Relaxed structures: RbZn4P3

In RbZn4P3, one P atom in 12 (4-fold site) was replaced by S, Sb or Te. All runs used one cell of 32 atoms, in which the atoms and the lattice relaxed.

RbZn4P3 (R-3m), relaxed in HSE06:
{"group": "R-3m", "cell": {"a": 4.055, "c": 35.392}, "sites": [["P", "3b", 0, 0, 0.5], ["P", "6c", 0, 0, 0.2623], ["Rb", "3a", 0, 0, 0], ["Zn", "6c", 0, 0, 0.1955], ["Zn", "6c", 0, 0, 0.4161]]}

S substituting for P (4-fold site) in RbZn4P3 (R-3m), 1 in 12, relaxed in r2SCAN:
{"group": "R3m", "cell": {"a": 8.122, "c": 34.636}, "sites": [["P", "3a", 0, 0, 0.4986], ["P", "3a", 0, 0, 0.7408], ["P", "9b", 0.0022, 0.5011, 0.2628], ["P", "9b", 0.1667, 0.3334, 0.072], ["P", "9b", 0.1674, 0.3349, 0.8364], ["Rb", "3a", 0, 0, 0.9994], ["Rb", "9b", 0.0052, 0.5026, 0], ["S", "3a", 0, 0, 0.2614], ["Zn", "3a", 0, 0, 0.1924], ["Zn", "3a", 0, 0, 0.4193], ["Zn", "3a", 0, 0, 0.5832], ["Zn", "3a", 0, 0, 0.8087], ["Zn", "9b", 0.0074, 0.5037, 0.8064], ["Zn", "9b", 0.014, 0.507, 0.1941], ["Zn", "9b", 0.0157, 0.5078, 0.5782], ["Zn", "9b", 0.1673, 0.3346, 0.7488]]}

S substituting for P (4-fold site) in RbZn4P3 (R-3m), 1 in 12, relaxed in PBEsol:
{"group": "R3m", "cell": {"a": 8.072, "c": 34.124}, "sites": [["P", "3a", 0, 0, 0.2597], ["P", "3a", 0, 0, 0.5011], ["P", "9b", 0.0002, 0.5001, 0.2623], ["P", "9b", 0.0022, 0.5011, 0.4975], ["P", "9b", 0.1679, 0.3358, 0.0699], ["Rb", "3a", 0, 0, 0.0004], ["Rb", "9b", 0.168, 0.336, 0.3331], ["S", "3a", 0, 0, 0.7379], ["Zn", "3a", 0, 0, 0.1913], ["Zn", "3a", 0, 0, 0.4187], ["Zn", "3a", 0, 0, 0.5807], ["Zn", "3a", 0, 0, 0.8075], ["Zn", "9b", 0.0016, 0.5008, 0.5831], ["Zn", "9b", 0.169, 0.338, 0.5272], ["Zn", "9b", 0.1719, 0.3437, 0.1394], ["Zn", "9b", 0.174, 0.3481, 0.755]]}

Sb substituting for P (4-fold site) in RbZn4P3 (R-3m), 1 in 12, relaxed in r2SCAN:
{"group": "R3m", "cell": {"a": 8.151, "c": 35.426}, "sites": [["P", "3a", 0, 0, 0.5045], ["P", "3a", 0, 0, 0.7342], ["P", "9b", 0.0001, 0.5, 0.7401], ["P", "9b", 0.0035, 0.5017, 0.2622], ["P", "9b", 0.0098, 0.5049, 0.4971], ["Rb", "3a", 0, 0, 0.0032], ["Rb", "9b", 0.1701, 0.3403, 0.3343], ["Sb", "3a", 0, 0, 0.2605], ["Zn", "3a", 0, 0, 0.1872], ["Zn", "3a", 0, 0, 0.4121], ["Zn", "3a", 0, 0, 0.5778], ["Zn", "3a", 0, 0, 0.7999], ["Zn", "9b", 0.0041, 0.502, 0.4182], ["Zn", "9b", 0.0245, 0.5122, 0.5862], ["Zn", "9b", 0.1774, 0.3549, 0.1395], ["Zn", "9b", 0.1789, 0.3577, 0.5292]]}

Sb substituting for P (4-fold site) in RbZn4P3 (R-3m), 1 in 12, relaxed in PBEsol:
{"group": "R3m", "cell": {"a": 8.094, "c": 34.883}, "sites": [["P", "3a", 0, 0, 0.2674], ["P", "3a", 0, 0, 0.4955], ["P", "9b", 0.167, 0.334, 0.5934], ["P", "9b", 0.1685, 0.337, 0.0695], ["P", "9b", 0.1732, 0.3464, 0.8355], ["Rb", "3a", 0, 0, 0.9973], ["Rb", "9b", 0.0027, 0.5014, 0.9992], ["Sb", "3a", 0, 0, 0.7402], ["Zn", "3a", 0, 0, 0.2006], ["Zn", "3a", 0, 0, 0.4212], ["Zn", "3a", 0, 0, 0.5859], ["Zn", "3a", 0, 0, 0.8141], ["Zn", "9b", 0.0153, 0.5076, 0.8036], ["Zn", "9b", 0.0161, 0.5081, 0.1932], ["Zn", "9b", 0.1693, 0.3386, 0.9151], ["Zn", "9b", 0.1795, 0.359, 0.7498]]}

Sb substituting for P (4-fold site) in RbZn4P3 (R-3m), 1 in 12, relaxed in HSE06:
{"group": "R3m", "cell": {"a": 8.204, "c": 35.603}, "sites": [["P", "3a", 0, 0, 0.2641], ["P", "3a", 0, 0, 0.4968], ["P", "9b", 0.1668, 0.3337, 0.5943], ["P", "9b", 0.1682, 0.3365, 0.0714], ["P", "9b", 0.1695, 0.339, 0.8355], ["Rb", "3a", 0, 0, 0.9979], ["Rb", "9b", 0.0106, 0.5053, 0.9987], ["Sb", "3a", 0, 0, 0.7364], ["Zn", "3a", 0, 0, 0.1982], ["Zn", "3a", 0, 0, 0.4215], ["Zn", "3a", 0, 0, 0.5876], ["Zn", "3a", 0, 0, 0.8098], ["Zn", "9b", 0.0162, 0.5081, 0.1947], ["Zn", "9b", 0.0168, 0.5084, 0.8045], ["Zn", "9b", 0.1677, 0.3354, 0.9153], ["Zn", "9b", 0.1777, 0.3555, 0.7483]]}

Te substituting for P (4-fold site) in RbZn4P3 (R-3m), 1 in 12, relaxed in r2SCAN:
{"group": "R3m", "cell": {"a": 8.186, "c": 34.95}, "sites": [["P", "3a", 0, 0, 0.5005], ["P", "3a", 0, 0, 0.7399], ["P", "9b", 0.0005, 0.5003, 0.7396], ["P", "9b", 0.0027, 0.5014, 0.2625], ["P", "9b", 0.0036, 0.5018, 0.5016], ["Rb", "3a", 0, 0, 0.9999], ["Rb", "9b", 0.1716, 0.3432, 0.3356], ["Te", "3a", 0, 0, 0.2637], ["Zn", "3a", 0, 0, 0.1865], ["Zn", "3a", 0, 0, 0.4169], ["Zn", "3a", 0, 0, 0.5802], ["Zn", "3a", 0, 0, 0.8068], ["Zn", "9b", 0.0086, 0.5043, 0.1943], ["Zn", "9b", 0.033, 0.5165, 0.5774], ["Zn", "9b", 0.1668, 0.3337, 0.7507], ["Zn", "9b", 0.168, 0.336, 0.1401]]}

Te substituting for P (4-fold site) in RbZn4P3 (R-3m), 1 in 12, relaxed in PBEsol:
{"group": "R3m", "cell": {"a": 8.138, "c": 34.433}, "sites": [["P", "3a", 0, 0, 0.5002], ["P", "3a", 0, 0, 0.7389], ["P", "9b", 0.0006, 0.5003, 0.7389], ["P", "9b", 0.0032, 0.5016, 0.2632], ["P", "9b", 0.0039, 0.502, 0.5012], ["Rb", "3a", 0, 0, 0.0001], ["Rb", "9b", 0.1712, 0.3423, 0.3359], ["Te", "3a", 0, 0, 0.2638], ["Zn", "3a", 0, 0, 0.1864], ["Zn", "3a", 0, 0, 0.4179], ["Zn", "3a", 0, 0, 0.5794], ["Zn", "3a", 0, 0, 0.8065], ["Zn", "9b", 0.0077, 0.5039, 0.1941], ["Zn", "9b", 0.0332, 0.5166, 0.5773], ["Zn", "9b", 0.1668, 0.3335, 0.7517], ["Zn", "9b", 0.1679, 0.3357, 0.14]]}

Te substituting for P (4-fold site) in RbZn4P3 (R-3m), 1 in 12, relaxed in HSE06:
{"group": "R3m", "cell": {"a": 8.242, "c": 35.169}, "sites": [["P", "3a", 0, 0, 0.2603], ["P", "3a", 0, 0, 0.4997], ["P", "9b", 0.1669, 0.3339, 0.594], ["P", "9b", 0.168, 0.3359, 0.8316], ["P", "9b", 0.1681, 0.3362, 0.0709], ["Rb", "3a", 0, 0, 0.0003], ["Rb", "9b", 0.0099, 0.5049, 0.9977], ["Te", "3a", 0, 0, 0.7355], ["Zn", "3a", 0, 0, 0.1932], ["Zn", "3a", 0, 0, 0.4199], ["Zn", "3a", 0, 0, 0.5829], ["Zn", "3a", 0, 0, 0.8125], ["Zn", "9b", 0.0006, 0.5003, 0.5829], ["Zn", "9b", 0.0019, 0.5009, 0.1936], ["Zn", "9b", 0.1705, 0.341, 0.1392], ["Zn", "9b", 0.1828, 0.3657, 0.7554]]}
